Tetragonal Pb4As2O from first principles

This crystal was modelled from Ba4As2O (I4mm; itself a constructed crystal) by replacing Ba by Pb.

PBEsol: plane-wave DFT (VASP), gave the structure
MACE-MPA-0: machine-learned potential, relaxed for itself
r2SCAN: meta-GGA DFT (VASP), relaxed for itself
GAM: plane-wave DFT (VASP), relaxed for itself

Computing times, on virtual CPUs of a shared Intel Xeon server
Method | k-points | One run
PBEsol (VASP) | 5×5×5 | 98 s on 1 CPU
GAM (VASP) | 5×5×5 | 2.2 min on 1 CPU
r2SCAN (VASP) | 5×5×5 | 3.4 min on 1 CPU
HSE06 (VASP) | 4×4×4 | 12 min on 16 CPUs
MACE-MPA-0 | n/a | under 1 s on 1 CPU
One run is the wall time to compute the 7-atom cell from scratch, at fixed geometry with those k-points, plus any analysis of its bands, orbitals and charges, which differs between methods. Semilocal runs correct the energies, forces and stresses of HSE06 (VASP) for a coarse k-mesh, and a single run's time leaves them out.

A machine-learned potential finds that this structure, once disturbed, distorts and gains at least 30 meV per atom. Spin-orbit coupling is left out of the properties listed below, though the crystal holds Pb. GAM is a nonseparable gradient functional of the Minnesota family, made for molecules, including those with transition metals.

{"space_group": "I4mm (No. 107)", "abc_angstrom": [4.705, 4.705, 16.087], "angles": [90, 90, 90], "sites": [["O", "2a", 0, 0, 0.8544], ["As", "2a", 0, 0, 0.4697], ["As", "2a", 0, 0, 0.1942], ["Pb", "2a", 0, 0, 0], ["Pb", "2a", 0, 0, 0.6421], ["Pb", "4b", 0, 0.5, 0.3206]]}

At 0 K, PBEsol finds it unstable, with imaginary vibration at the zone centre (down to 49i cm⁻¹).

Band gap (eV): PBEsol gives 0.00, r2SCAN gives 0.13
Formation energy (eV/atom): PBEsol gives −0.194, MACE-MPA-0 gives −0.223, r2SCAN gives −0.261, GAM gives −0.072
Volume per atom (Å³): PBEsol gives 25.44, MACE-MPA-0 gives 26.58, r2SCAN gives 26.49, GAM gives 29.16
Highest TO phonon at Γ (cm⁻¹): PBEsol gives 297, MACE-MPA-0 gives 245, r2SCAN gives 313, GAM gives 291

It has no band gap in PBEsol.